Relaxed structures from a DFT study of interstitial H in amorphous In-Zn oxide (In:Zn = 1:2)

They can include metastable forms and reference structures, such as a clean host or a free molecule. Learned potentials proposed many of the starting structures, and made any amorphous part.

A periodic cell (HIn24O84Zn48, charge +1), relaxed in r2SCAN:
157
Lattice="12.4829 0 0 0 12.4829 0 0 0 12.4829" pbc="T T T"
Zn 2.462 0.027 0.044
In 4.899 7.948 0.276
O 12.303 11.89 0.271
O 8.08 3.747 0.607
O 2.308 4.559 0.649
In 8.41 9.012 0.612
O 11.595 2.944 0.662
O 8.976 6.829 0.714
O 11.449 8.502 0.832
O 7.47 11.153 0.801
Zn 5.558 11.449 0.751
Zn 11.474 0.996 0.929
O 2.85 7.78 0.922
O 9.459 0.92 0.954
O 2.152 1.627 1.069
O 5.029 2.818 1.129
O 5.728 6.058 1.085
O 2.295 10.805 1.071
Zn 9.703 2.961 1.288
Zn 4.229 4.619 1.387
O 11.371 5.757 1.417
In 0.428 4.434 1.58
O 5.131 9.669 1.661
Zn 6.783 3.121 1.971
Zn 3.762 1.684 2.16
In 0.575 11.365 2.236
Zn 12.3 7.74 2.333
In 8.278 12.231 2.403
O 4.732 12.454 2.405
In 9.588 6.06 2.658
O 8.426 8.945 2.682
O 12.216 0.735 2.781
Zn 2.799 7.309 2.813
In 3.567 10.674 2.785
O 9.715 3.908 3.005
O 1.07 6.404 2.966
Zn 6.561 9.441 3.044
O 7.413 1.541 3.109
O 3.766 5.61 3.091
Zn 5.778 6.076 3.117
O 12.375 9.669 3.274
O 9.893 11.411 3.314
Zn 1.213 1.74 3.473
O 0.593 3.695 3.497
O 6.237 4.241 3.452
In 10.216 9.437 3.74
O 2.061 11.834 3.706
O 3.032 2.458 3.821
O 10.865 7.39 3.783
Zn 5.827 0.563 3.929
O 5.741 7.858 3.936
O 2.959 8.946 3.914
O 6.836 11.269 3.878
Zn 8.695 2.617 4.126
Zn 10.937 0.225 4.173
Zn 11.276 3.564 4.19
In 2.564 4.488 4.342
O 8.383 6.175 4.33
Zn 0.064 6.045 4.569
Zn 1.147 9.186 4.712
O 10.442 1.966 4.887
Zn 7.145 7.336 5.189
Zn 4.391 8.489 5.246
In 5.915 3.728 5.402
Zn 1.236 12.054 5.444
O 5.259 1.512 5.532
O 10.981 5.011 5.535
O 1.067 1.572 5.615
O 0.427 7.672 5.736
Zn 7.201 10.81 5.667
O 7.902 3.116 5.831
O 11.725 12.056 5.835
O 1.32 5.082 5.934
Zn 10.983 7.52 5.895
O 10.311 9.435 5.903
In 3.124 1.944 5.952
O 3.908 3.966 6.044
In 8.835 5.142 6.119
O 7.205 8.985 6.229
O 6.639 5.649 6.287
O 1.201 10.29 6.343
O 3.738 7.144 6.47
O 4.705 10.023 6.538
In 11.62 1.498 6.667
O 3.192 12.381 6.699
Zn 5.215 0.003 6.932
Zn 8.048 1.437 6.868
Zn 11.708 10.451 6.887
O 7.149 12.178 7.001
Zn 12.168 4.756 7.069
In 1.773 6.817 7.116
O 9.616 6.967 7.13
Zn 8.904 8.792 7.12
Zn 5.25 6.345 7.371
In 2.889 10.114 7.492
H 2.894 0.07 7.612
O 9.812 1.298 7.666
Zn 6.084 9.48 7.919
O 11.927 3.143 7.99
Zn 3.326 4.224 7.953
O 2.67 2.382 8.136
O 8.904 4.651 8.204
O 12.276 6.34 8.377
O 5.248 4.554 8.624
O 2.06 8.438 8.582
O 5.07 0.917 8.715
O 7.511 2.062 8.739
Zn 5.735 2.709 8.739
Zn 9.411 2.925 8.719
O 2.507 5.702 8.846
O 5.511 7.713 8.797
O 11.693 10.151 8.827
O 12.196 0.494 8.936
O 8.213 9.17 8.859
In 9.996 6.289 9.13
In 0.878 2.229 9.222
Zn 7.202 4.986 9.166
O 2.766 11.31 9.183
In 6.993 0.026 9.402
O 5.917 10.725 9.406
Zn 10.339 0.677 9.477
In 0.188 8.319 9.648
Zn 3.48 1.122 9.733
In 3.617 7.455 9.699
Zn 0.676 5.359 9.914
In 9.794 9.956 9.89
Zn 7.076 8.07 10.024
In 0.81 11.537 9.975
O 8.988 11.94 10.029
O 8.078 6.396 10.206
O 10.659 7.997 10.283
Zn 4.316 10.824 10.44
O 9.844 2.355 10.559
O 1.817 0.826 10.737
Zn 4.722 4.492 10.719
O 10.887 5.261 10.746
O 0.777 3.599 10.761
O 3.939 2.731 10.926
O 6.67 4.166 10.902
O 3.815 9.047 11.148
O 0.695 9.804 11.128
O 0.787 6.875 11.184
Zn 7.983 2.674 11.347
Zn 11.266 3.466 11.29
O 4.086 6.207 11.308
O 6.99 0.988 11.402
O 6.821 8.218 11.949
O 4.376 12.226 11.886
Zn 5.238 1.649 11.993
Zn 2.225 2.849 12.013
O 9.674 10.237 11.968
Zn 8.633 12.23 12.001
In 11.028 6.832 12.128
In 7.446 5.708 12.237
Zn 2.289 6.287 12.249
Zn 2.186 9.304 12.302
Zn 11.592 10.154 12.43

A periodic cell (HIn24O84Zn48, charge +1), relaxed in HSE06:
157
Lattice="12.4829 0 0 0 12.4829 0 0 0 12.4829" pbc="T T T"
Zn 2.472 0.02 0.016
In 4.897 7.951 0.254
O 12.271 11.873 0.34
O 8.072 3.744 0.611
O 2.275 4.568 0.649
In 8.391 9.013 0.607
O 11.599 2.954 0.677
O 8.954 6.831 0.729
O 11.497 8.481 0.782
O 7.471 11.169 0.814
Zn 5.55 11.443 0.764
O 2.865 7.786 0.9
O 9.458 0.915 0.98
Zn 11.475 1.005 0.966
O 2.156 1.616 1.032
O 5.014 2.809 1.144
O 5.718 6.056 1.061
O 2.292 10.807 1.065
Zn 9.703 2.971 1.298
Zn 4.207 4.606 1.386
O 11.332 5.74 1.405
In 0.413 4.465 1.599
O 5.123 9.659 1.657
Zn 6.768 3.119 1.983
Zn 3.726 1.669 2.163
In 0.592 11.378 2.246
Zn 12.266 7.772 2.34
In 8.269 12.232 2.414
O 4.706 12.442 2.41
In 9.584 6.066 2.666
O 8.432 8.981 2.663
O 12.223 0.733 2.817
Zn 2.775 7.296 2.781
In 3.558 10.653 2.768
O 1.038 6.421 2.922
O 9.699 3.917 3.014
Zn 6.556 9.441 3.041
O 7.415 1.54 3.115
O 3.74 5.596 3.087
Zn 5.755 6.077 3.093
O 12.341 9.699 3.27
O 9.804 11.433 3.445
Zn 1.168 1.78 3.541
O 0.58 3.733 3.512
O 6.229 4.252 3.461
O 2.063 11.782 3.714
O 3.009 2.455 3.834
O 10.84 7.419 3.763
In 10.198 9.458 3.757
Zn 5.82 0.558 3.919
O 5.749 7.846 3.931
O 2.945 8.928 3.887
O 6.808 11.267 3.875
Zn 8.696 2.617 4.139
Zn 10.941 0.228 4.199
Zn 11.251 3.59 4.204
In 2.592 4.474 4.366
O 8.406 6.184 4.35
Zn 0.109 6.04 4.561
Zn 1.135 9.185 4.696
O 10.454 1.979 4.907
Zn 7.144 7.337 5.189
Zn 4.361 8.439 5.222
In 5.928 3.736 5.401
Zn 1.248 12.046 5.448
O 5.262 1.536 5.517
O 10.982 5.048 5.536
O 1.087 1.559 5.639
O 0.428 7.659 5.726
Zn 7.222 10.821 5.654
O 7.905 3.131 5.84
O 1.337 5.079 5.925
Zn 10.969 7.495 5.864
O 10.318 9.418 5.905
O 11.741 12.065 5.859
In 3.135 1.934 5.962
O 3.924 3.946 6.045
In 8.831 5.154 6.135
O 7.225 8.999 6.224
O 6.642 5.649 6.291
O 1.204 10.28 6.336
O 3.716 7.087 6.443
O 4.674 9.932 6.527
In 11.626 1.494 6.676
O 3.246 12.379 6.695
Zn 8.069 1.445 6.879
Zn 11.709 10.439 6.88
Zn 5.252 0.085 6.951
O 7.16 12.189 6.986
Zn 12.17 4.761 7.06
In 1.764 6.81 7.116
O 9.623 6.96 7.147
Zn 8.908 8.777 7.129
Zn 5.235 6.338 7.364
In 2.887 10.085 7.468
H 2.955 0.012 7.615
O 9.828 1.316 7.677
Zn 6.07 9.469 7.895
O 11.968 3.132 7.963
Zn 3.336 4.217 7.952
O 2.674 2.379 8.139
O 8.909 4.661 8.213
O 12.286 6.331 8.371
O 5.258 4.553 8.628
O 2.056 8.425 8.574
O 5.092 0.935 8.747
Zn 9.41 2.935 8.732
O 7.532 2.046 8.75
Zn 5.772 2.719 8.801
O 2.52 5.704 8.833
O 5.504 7.704 8.796
O 11.69 10.143 8.827
O 12.198 0.493 8.939
O 8.237 9.161 8.875
In 9.999 6.296 9.139
O 2.773 11.291 9.133
In 0.882 2.214 9.212
Zn 7.21 5.01 9.175
In 7.007 0.023 9.416
O 5.927 10.738 9.369
Zn 10.337 0.684 9.483
Zn 3.484 1.159 9.728
In 3.613 7.457 9.688
In 0.194 8.319 9.658
Zn 0.69 5.36 9.903
In 9.802 9.95 9.896
In 0.832 11.523 9.906
Zn 7.077 8.072 10.024
O 8.997 11.933 10.043
O 8.083 6.401 10.234
O 10.674 7.993 10.276
Zn 4.328 10.826 10.41
O 9.856 2.364 10.566
O 1.82 0.794 10.701
O 0.775 3.585 10.735
Zn 4.729 4.509 10.71
O 10.883 5.271 10.75
O 3.942 2.747 10.932
O 6.677 4.167 10.899
O 3.817 9.049 11.125
O 0.702 9.834 11.103
O 0.802 6.878 11.159
Zn 11.279 3.476 11.3
O 4.081 6.219 11.292
O 6.99 0.991 11.4
Zn 7.991 2.67 11.354
O 6.808 8.25 11.949
O 4.388 12.217 11.871
Zn 5.229 1.646 11.999
Zn 2.217 2.862 12.01
O 9.664 10.209 11.965
Zn 8.629 12.232 12.015
In 11.013 6.826 12.127
In 7.45 5.693 12.248
Zn 2.292 6.294 12.239
Zn 2.193 9.317 12.284
Zn 11.59 10.153 12.414

A periodic cell (HIn24O84Zn48, charge +1), relaxed in r2SCAN:
157
Lattice="12.4829 0 0 0 12.4829 0 0 0 12.4829" pbc="T T T"
Zn 2.564 0.02 0.05
O 12.238 11.837 0.025
In 4.875 7.894 0.303
O 11.621 2.642 0.628
O 2.389 4.545 0.577
Zn 11.04 0.732 0.666
O 8.204 3.743 0.667
O 8.99 6.817 0.737
O 11.596 8.387 0.749
In 8.339 8.947 0.658
O 7.362 10.966 0.829
Zn 5.486 11.362 0.823
O 9.209 0.55 0.934
O 2.817 7.686 0.928
O 2.129 1.625 1.098
O 5.694 6.008 1.13
O 2.264 10.803 1.056
O 5.062 2.749 1.173
Zn 10.05 3.584 1.238
O 11.229 5.39 1.216
Zn 4.27 4.554 1.419
In 0.682 4.952 1.676
O 5.041 9.591 1.715
Zn 6.862 3.063 2.005
Zn 0.505 2.049 2.063
In 0.532 11.374 2.136
Zn 3.764 1.671 2.184
Zn 12.292 8.031 2.426
O 4.642 12.431 2.437
In 8.169 12.072 2.476
O 11.872 0.546 2.584
In 9.524 6.149 2.703
O 8.422 8.99 2.745
In 3.52 10.643 2.846
Zn 2.808 7.293 2.857
O 0.957 6.567 2.982
O 7.426 1.49 3.138
O 9.724 4.023 3.093
O 3.626 5.51 3.102
Zn 6.487 9.39 3.125
Zn 5.706 6.035 3.179
O 0.635 3.62 3.279
O 12.18 9.817 3.313
O 6.152 4.201 3.44
O 10.868 7.411 3.681
O 1.897 11.626 3.713
O 3.013 2.342 3.919
O 2.899 8.909 3.949
O 6.634 11.233 3.862
Zn 5.784 0.569 3.959
H 2.114 1.97 3.984
O 5.669 7.8 3.972
In 10.123 9.389 4.009
Zn 8.761 2.575 4.08
O 9.367 11.391 4.093
Zn 10.854 0.159 4.201
Zn 11.366 3.623 4.159
O 8.345 6.244 4.367
In 2.558 4.408 4.492
Zn 12.33 6.285 4.625
Zn 1.132 9.449 4.74
O 10.531 2.002 4.807
Zn 7.101 7.38 5.242
Zn 4.32 8.444 5.319
In 5.958 3.707 5.425
O 5.361 1.597 5.54
O 10.992 4.996 5.538
Zn 7.705 10.981 5.466
Zn 1.313 12.219 5.464
O 0.488 7.825 5.719
O 1.149 1.68 5.822
O 7.984 3.137 5.786
O 1.233 5.2 5.844
O 11.752 12.142 5.834
O 3.895 3.892 6.113
In 8.873 5.153 6.106
O 7.299 9.132 6.097
O 10.427 9.402 6.123
In 3.219 1.831 6.238
O 6.67 5.627 6.295
O 3.792 6.88 6.333
O 1.176 10.431 6.42
O 3.376 12.265 6.442
In 11.633 1.593 6.62
Zn 11.309 7.665 6.636
O 4.619 9.803 6.671
Zn 8.065 1.473 6.848
Zn 5.278 12.375 6.805
O 7.216 12.171 6.927
Zn 12.216 4.748 7.038
Zn 11.749 10.64 7.006
In 1.86 6.903 7.053
Zn 8.861 8.74 7.121
O 9.62 6.945 7.196
Zn 5.288 6.292 7.401
In 2.884 10.462 7.556
O 9.849 1.309 7.664
Zn 6.141 9.506 7.859
O 11.929 3.195 8.032
Zn 3.346 4.265 8.016
O 8.896 4.614 8.211
O 12.276 6.508 8.226
O 2.726 2.419 8.282
O 2.115 8.518 8.534
O 5.08 0.863 8.638
O 7.508 2.07 8.71
O 5.273 4.521 8.668
Zn 5.689 2.649 8.758
Zn 9.422 2.9 8.764
O 2.456 5.744 8.815
O 5.534 7.688 8.767
O 8.163 9.073 8.87
O 11.652 10.147 8.893
O 12.201 0.47 9.068
In 0.879 2.204 9.207
Zn 7.222 4.854 9.23
In 9.916 6.248 9.178
In 6.997 0.021 9.325
O 5.939 10.707 9.402
O 2.75 11.394 9.405
Zn 10.318 0.618 9.475
Zn 3.45 0.946 9.641
In 3.639 7.521 9.649
In 0.236 8.345 9.617
Zn 0.638 5.364 9.833
In 9.754 9.879 9.875
Zn 7.031 7.989 10.039
O 8.961 11.864 9.998
O 8.056 6.321 10.261
O 10.683 7.939 10.274
In 0.764 11.613 10.266
Zn 4.372 10.785 10.478
O 9.871 2.307 10.599
O 0.802 3.614 10.722
Zn 4.757 4.458 10.748
O 10.974 5.192 10.66
O 1.844 0.93 10.858
O 3.997 2.691 10.924
O 6.694 4.087 10.996
O 0.796 6.832 11.137
O 0.73 9.726 11.147
O 4.144 6.218 11.231
O 3.836 9.026 11.191
Zn 11.359 3.385 11.277
O 6.993 0.942 11.36
Zn 8.056 2.585 11.477
Zn 2.251 2.831 11.913
O 4.413 12.2 11.931
Zn 5.275 1.624 11.972
O 6.797 8.092 11.977
O 9.624 10.099 11.966
Zn 8.437 12.018 11.953
Zn 2.365 6.26 12.093
In 11.066 6.76 12.081
In 7.425 5.674 12.282
Zn 2.191 9.242 12.333
Zn 11.553 10.04 12.35

A periodic cell (HIn24O84Zn48, charge +1), relaxed in HSE06:
157
Lattice="12.4829 0 0 0 12.4829 0 0 0 12.4829" pbc="T T T"
Zn 2.634 0.064 0.11
In 4.887 7.898 0.271
Zn 10.988 0.664 0.617
O 11.563 2.562 0.573
O 2.398 4.565 0.605
In 8.337 8.909 0.646
O 8.22 3.724 0.677
O 11.68 8.342 0.722
O 9.008 6.784 0.763
O 7.34 10.932 0.844
Zn 5.465 11.35 0.844
O 9.163 0.51 0.903
O 2.828 7.722 0.873
O 2.246 10.819 1.047
O 2.138 1.655 1.119
O 5.749 6.011 1.092
O 5.034 2.756 1.216
O 11.299 5.355 1.219
Zn 10.08 3.583 1.254
Zn 4.28 4.576 1.46
O 5.002 9.591 1.723
In 0.729 4.881 1.776
Zn 0.429 1.941 1.991
Zn 6.849 3.063 2.008
In 0.5 11.314 2.119
Zn 3.682 1.79 2.332
O 4.545 0 2.446
Zn 12.28 7.976 2.429
O 11.8 0.442 2.536
In 8.169 12.052 2.46
In 9.536 6.128 2.724
O 8.425 8.964 2.72
Zn 2.796 7.371 2.772
In 3.488 10.672 2.839
O 0.997 6.543 2.994
O 7.437 1.477 3.115
O 9.707 4.025 3.096
O 3.749 5.682 3.077
Zn 5.82 6.075 3.122
Zn 6.487 9.394 3.097
O 0.502 3.448 3.204
O 12.159 9.774 3.297
O 6.185 4.224 3.465
O 10.879 7.375 3.686
O 1.839 11.581 3.706
H 1.987 2.862 3.786
O 6.617 11.234 3.827
Zn 5.784 0.559 3.899
O 2.888 8.932 3.924
O 2.958 2.795 3.958
O 5.716 7.813 3.984
In 10.113 9.357 3.982
Zn 8.752 2.566 4.069
O 9.337 11.348 4.064
Zn 10.825 0.119 4.188
Zn 11.336 3.577 4.174
O 8.376 6.259 4.399
Zn 12.396 6.243 4.637
Zn 1.121 9.449 4.738
O 10.49 1.954 4.81
In 3.069 4.953 4.848
Zn 7.107 7.377 5.278
Zn 4.282 8.377 5.256
O 5.293 1.636 5.415
In 6.041 3.669 5.434
Zn 1.251 12.221 5.435
O 11.02 4.981 5.54
Zn 7.661 10.986 5.453
O 0.498 7.808 5.733
O 8.031 3.138 5.801
O 11.694 12.111 5.831
O 1.078 1.624 5.894
O 1.291 5.184 5.851
In 3.115 1.909 6.089
In 8.901 5.166 6.124
O 3.717 6.676 6.14
O 7.275 9.149 6.129
O 10.394 9.365 6.075
O 4.069 3.859 6.303
O 6.677 5.623 6.307
O 1.162 10.446 6.41
O 3.402 12.336 6.437
In 11.584 1.558 6.611
Zn 11.293 7.651 6.602
O 4.479 9.614 6.694
Zn 5.276 0.123 6.815
Zn 8.104 1.476 6.875
O 7.189 12.221 6.883
Zn 12.258 4.701 7.021
Zn 11.72 10.603 6.986
In 1.824 6.9 7.11
Zn 8.852 8.736 7.129
O 9.632 6.938 7.227
Zn 5.238 6.208 7.398
In 2.87 10.535 7.516
O 9.86 1.274 7.704
Zn 6.071 9.486 7.814
O 11.914 3.157 8.018
O 2.679 2.366 8.249
Zn 3.38 4.165 8.196
O 8.923 4.613 8.219
O 12.308 6.465 8.226
O 2.103 8.499 8.53
O 5.107 0.903 8.688
O 7.528 2.065 8.722
O 5.492 7.642 8.726
Zn 9.449 2.895 8.774
O 5.302 4.553 8.751
O 2.518 5.751 8.811
O 11.566 10.035 8.832
O 8.168 9.024 8.886
Zn 5.729 2.67 8.97
O 12.196 0.424 9.167
In 0.852 2.166 9.187
Zn 7.254 4.85 9.237
In 9.918 6.245 9.204
In 7.001 0.014 9.308
O 5.922 10.719 9.324
O 2.742 11.405 9.386
Zn 10.3 0.583 9.514
Zn 3.421 0.929 9.575
In 0.22 8.34 9.601
In 3.628 7.544 9.659
Zn 0.639 5.353 9.826
In 9.735 9.832 9.883
Zn 7.003 7.951 10.014
O 8.932 11.817 10.003
O 8.062 6.307 10.287
O 10.697 7.901 10.309
Zn 4.387 10.811 10.448
In 0.809 11.649 10.367
O 9.877 2.283 10.596
O 0.82 3.592 10.683
O 10.975 5.172 10.664
Zn 4.809 4.526 10.816
O 1.89 0.944 10.881
O 4.035 2.75 10.913
O 6.731 4.058 11.005
O 0.811 6.826 11.104
O 0.738 9.726 11.102
O 3.858 9.053 11.166
O 6.969 0.937 11.346
Zn 11.376 3.364 11.265
O 4.142 6.268 11.252
Zn 8.084 2.542 11.502
Zn 2.275 2.846 11.903
Zn 8.371 11.977 11.941
O 4.436 12.194 11.932
Zn 5.255 1.634 11.997
O 6.794 8.12 11.959
O 9.619 10.046 11.966
Zn 2.351 6.26 12.104
In 11.13 6.713 12.09
In 7.479 5.632 12.291
Zn 2.21 9.277 12.296
Zn 11.548 9.98 12.311
O 12.222 11.789 12.482

A periodic cell (HIn24O84Zn48, charge +1), relaxed in r2SCAN:
157
Lattice="12.4829 0 0 0 12.4829 0 0 0 12.4829" pbc="T T T"
Zn 2.608 0.094 0.144
O 12.287 11.906 0.084
In 4.895 7.92 0.279
O 8.091 3.746 0.617
O 2.309 4.543 0.631
In 8.394 9.002 0.627
O 11.612 2.953 0.667
O 8.969 6.827 0.732
Zn 11.471 1 0.838
O 7.49 11.143 0.804
Zn 5.6 11.453 0.791
O 9.47 0.931 0.941
O 11.399 8.516 0.886
O 2.848 7.766 0.951
O 2.283 10.801 1.013
O 5.718 6.032 1.093
O 2.19 1.652 1.188
O 5.042 2.808 1.153
Zn 9.724 2.983 1.291
Zn 4.213 4.598 1.385
O 11.379 5.766 1.432
In 0.447 4.452 1.598
O 5.158 9.648 1.665
Zn 6.792 3.134 1.984
In 0.553 11.327 2.148
Zn 3.844 1.689 2.254
Zn 12.305 7.742 2.347
In 8.27 12.237 2.393
O 4.774 12.428 2.449
O 12.228 0.696 2.686
In 9.581 6.09 2.676
O 8.418 8.933 2.7
In 3.581 10.62 2.728
Zn 2.807 7.28 2.845
O 9.73 3.941 3.008
O 1.064 6.404 2.974
O 7.442 1.547 3.116
O 3.747 5.558 3.103
Zn 5.749 6.061 3.129
Zn 6.559 9.422 3.096
O 9.945 11.41 3.195
Zn 1.276 1.706 3.317
O 12.378 9.695 3.282
O 0.628 3.646 3.494
O 6.277 4.248 3.485
O 2.085 11.842 3.539
In 10.209 9.449 3.734
O 10.878 7.407 3.792
O 3.039 2.399 3.92
O 2.931 8.946 3.921
O 6.884 11.263 3.907
Zn 10.84 0.361 3.992
Zn 5.864 0.56 3.978
O 5.693 7.846 3.952
Zn 8.686 2.683 4.121
Zn 11.305 3.635 4.182
In 2.585 4.446 4.41
O 8.406 6.218 4.371
Zn 0.097 6.092 4.6
Zn 1.142 9.221 4.736
O 10.478 2.011 4.855
Zn 7.093 7.318 5.205
Zn 4.32 8.445 5.306
In 5.924 3.719 5.435
Zn 1.832 12.054 5.379
O 5.355 1.583 5.542
O 10.987 5.046 5.549
H 12.285 11.789 5.471
O 1.038 1.381 5.633
Zn 7.215 10.815 5.709
O 7.946 3.132 5.846
O 0.408 7.738 5.779
O 11.397 11.991 5.798
O 1.297 5.109 5.941
Zn 10.943 7.5 5.882
O 10.254 9.412 5.89
In 3.127 1.912 6.08
O 3.9 3.93 6.103
In 8.834 5.152 6.147
O 7.136 8.987 6.239
O 6.646 5.635 6.314
O 1.114 10.466 6.304
O 3.728 6.938 6.359
In 11.634 1.518 6.62
O 3.343 12.343 6.581
O 4.53 9.841 6.667
Zn 5.224 0.078 6.941
Zn 8.046 1.454 6.886
Zn 11.653 10.34 6.939
O 7.145 12.186 7.027
Zn 12.164 4.788 7.098
In 1.792 6.863 7.118
Zn 8.838 8.761 7.119
O 9.607 6.97 7.161
Zn 5.229 6.311 7.39
O 9.848 1.282 7.647
In 2.797 10.423 7.613
Zn 5.991 9.462 7.937
O 11.934 3.134 7.96
Zn 3.329 4.25 8.003
O 2.64 2.418 8.179
O 8.92 4.646 8.228
O 12.268 6.358 8.394
O 2.052 8.526 8.546
O 7.528 2.064 8.749
Zn 9.428 2.913 8.72
O 5.249 4.563 8.655
O 5.086 0.934 8.752
O 5.49 7.677 8.809
O 11.61 10.104 8.827
Zn 5.737 2.718 8.871
O 2.498 5.753 8.857
O 8.173 9.151 8.864
O 12.213 0.471 9.08
In 0.849 2.245 9.246
Zn 7.206 4.979 9.173
In 9.987 6.297 9.16
In 6.984 0.017 9.406
O 5.893 10.719 9.427
O 2.714 11.414 9.425
Zn 10.336 0.657 9.477
Zn 3.404 1.016 9.628
In 0.174 8.347 9.626
In 3.59 7.504 9.692
Zn 0.684 5.392 9.923
In 9.751 9.934 9.889
Zn 7.048 8.055 10.03
O 8.975 11.931 10.022
O 8.064 6.39 10.223
O 10.65 7.993 10.321
In 0.776 11.673 10.35
Zn 4.334 10.826 10.515
O 9.862 2.351 10.563
Zn 4.717 4.519 10.746
O 0.766 3.641 10.758
O 10.863 5.268 10.774
O 1.846 0.984 10.883
O 3.976 2.741 10.908
O 6.674 4.146 10.911
O 0.785 6.904 11.198
O 3.811 9.046 11.174
O 0.657 9.761 11.158
Zn 11.273 3.481 11.294
O 4.076 6.237 11.306
O 7.008 0.987 11.41
Zn 8.009 2.669 11.353
O 4.431 12.237 11.944
Zn 5.255 1.673 11.968
Zn 2.247 2.82 12
O 6.813 8.206 11.96
O 9.643 10.229 11.967
Zn 8.632 12.23 11.993
In 11.033 6.84 12.146
In 7.449 5.697 12.245
Zn 2.288 6.28 12.246
Zn 2.165 9.253 12.293
Zn 11.543 10.12 12.414

A periodic cell (HIn24O84Zn48, charge +1), relaxed in HSE06:
157
Lattice="12.4829 0 0 0 12.4829 0 0 0 12.4829" pbc="T T T"
Zn 2.541 0.044 0.05
O 12.266 11.885 0.244
In 4.897 7.922 0.255
O 8.071 3.739 0.63
O 2.279 4.552 0.636
In 8.387 9.004 0.621
O 11.601 2.958 0.685
O 8.952 6.824 0.745
O 11.448 8.494 0.822
O 7.489 11.16 0.819
Zn 5.588 11.457 0.783
Zn 11.478 1.009 0.921
O 2.87 7.776 0.924
O 9.466 0.919 0.983
O 2.288 10.79 1.012
O 2.178 1.625 1.067
O 5.708 6.033 1.071
O 5.004 2.791 1.164
Zn 9.708 2.98 1.308
Zn 4.19 4.582 1.393
O 11.349 5.741 1.417
In 0.43 4.456 1.61
O 5.158 9.64 1.647
Zn 6.754 3.118 1.995
Zn 3.735 1.651 2.221
In 0.584 11.365 2.174
Zn 12.277 7.775 2.341
In 8.255 12.237 2.413
O 4.744 12.43 2.425
In 9.584 6.089 2.679
O 8.433 8.971 2.679
In 3.586 10.603 2.696
O 12.229 0.708 2.782
Zn 2.789 7.28 2.807
O 1.042 6.432 2.927
O 9.709 3.943 3.021
O 7.438 1.548 3.126
O 3.728 5.559 3.1
Zn 5.733 6.065 3.105
Zn 6.56 9.429 3.076
O 12.343 9.732 3.271
O 9.816 11.439 3.409
O 0.599 3.712 3.525
O 6.26 4.259 3.487
O 2.116 11.797 3.545
Zn 1.161 1.757 3.553
O 10.86 7.433 3.764
In 10.2 9.466 3.753
Zn 5.834 0.564 3.949
O 2.995 2.401 3.922
O 5.716 7.841 3.94
O 2.926 8.938 3.895
O 6.827 11.263 3.897
Zn 10.863 0.334 4.087
Zn 8.689 2.667 4.14
Zn 11.264 3.667 4.21
In 2.614 4.446 4.423
O 8.437 6.224 4.387
Zn 0.153 6.094 4.582
Zn 1.126 9.224 4.705
O 10.493 2.027 4.9
Zn 7.109 7.328 5.197
Zn 4.312 8.414 5.264
In 5.935 3.727 5.428
Zn 1.883 12.04 5.372
O 5.351 1.599 5.525
O 1.047 1.364 5.649
O 10.99 5.101 5.556
Zn 7.236 10.83 5.683
H 12.345 11.861 5.652
Zn 10.933 7.455 5.846
O 0.415 7.731 5.764
O 7.943 3.152 5.854
O 1.325 5.119 5.929
O 10.287 9.387 5.903
O 11.429 12.015 5.899
In 3.155 1.905 6.077
O 3.916 3.921 6.09
In 8.822 5.164 6.165
O 7.18 9.003 6.234
O 6.644 5.642 6.303
O 1.134 10.46 6.291
O 3.719 6.94 6.362
O 4.558 9.811 6.62
O 3.378 12.339 6.564
In 11.626 1.541 6.67
Zn 5.254 0.111 6.943
Zn 8.044 1.469 6.902
Zn 11.675 10.3 6.941
O 7.165 12.193 7.012
Zn 12.177 4.814 7.086
In 1.789 6.866 7.116
Zn 8.862 8.753 7.13
O 9.614 6.96 7.177
Zn 5.224 6.31 7.38
In 2.84 10.371 7.544
O 9.835 1.351 7.676
O 12.016 3.154 7.939
Zn 6.006 9.448 7.907
Zn 3.336 4.242 7.991
O 2.658 2.403 8.158
O 8.902 4.669 8.242
O 12.289 6.37 8.39
O 2.057 8.514 8.539
O 5.252 4.556 8.655
O 5.102 0.912 8.764
O 7.506 2.056 8.768
Zn 9.358 2.936 8.768
O 2.508 5.75 8.84
O 5.498 7.674 8.806
Zn 5.719 2.705 8.942
O 8.229 9.136 8.886
O 11.666 10.134 8.856
O 12.198 0.496 8.988
In 0.876 2.233 9.235
Zn 7.19 5.004 9.191
In 9.977 6.308 9.171
O 2.751 11.353 9.333
In 6.999 0.009 9.415
O 5.93 10.709 9.397
Zn 10.328 0.689 9.48
Zn 3.406 0.977 9.595
In 0.195 8.326 9.646
In 3.596 7.493 9.676
Zn 0.685 5.385 9.918
In 9.78 9.939 9.905
Zn 7.06 8.065 10.035
O 8.995 11.931 10.036
In 0.787 11.59 10.095
O 8.067 6.391 10.258
O 10.672 7.994 10.305
Zn 4.363 10.802 10.478
O 9.855 2.364 10.584
O 0.77 3.615 10.743
Zn 4.713 4.521 10.742
O 1.807 0.882 10.773
O 10.883 5.278 10.762
O 3.97 2.731 10.88
O 6.668 4.151 10.918
O 3.818 9.033 11.145
O 0.671 9.806 11.126
O 0.804 6.902 11.18
Zn 11.28 3.486 11.307
O 4.071 6.238 11.289
O 6.993 0.979 11.41
Zn 7.986 2.659 11.38
O 4.417 12.211 11.907
Zn 5.215 1.647 11.978
Zn 2.246 2.827 11.982
O 6.808 8.24 11.962
O 9.644 10.21 11.97
Zn 8.632 12.233 12.012
In 11.024 6.83 12.143
Zn 2.296 6.286 12.246
In 7.448 5.681 12.263
Zn 2.179 9.276 12.271
Zn 11.559 10.137 12.41
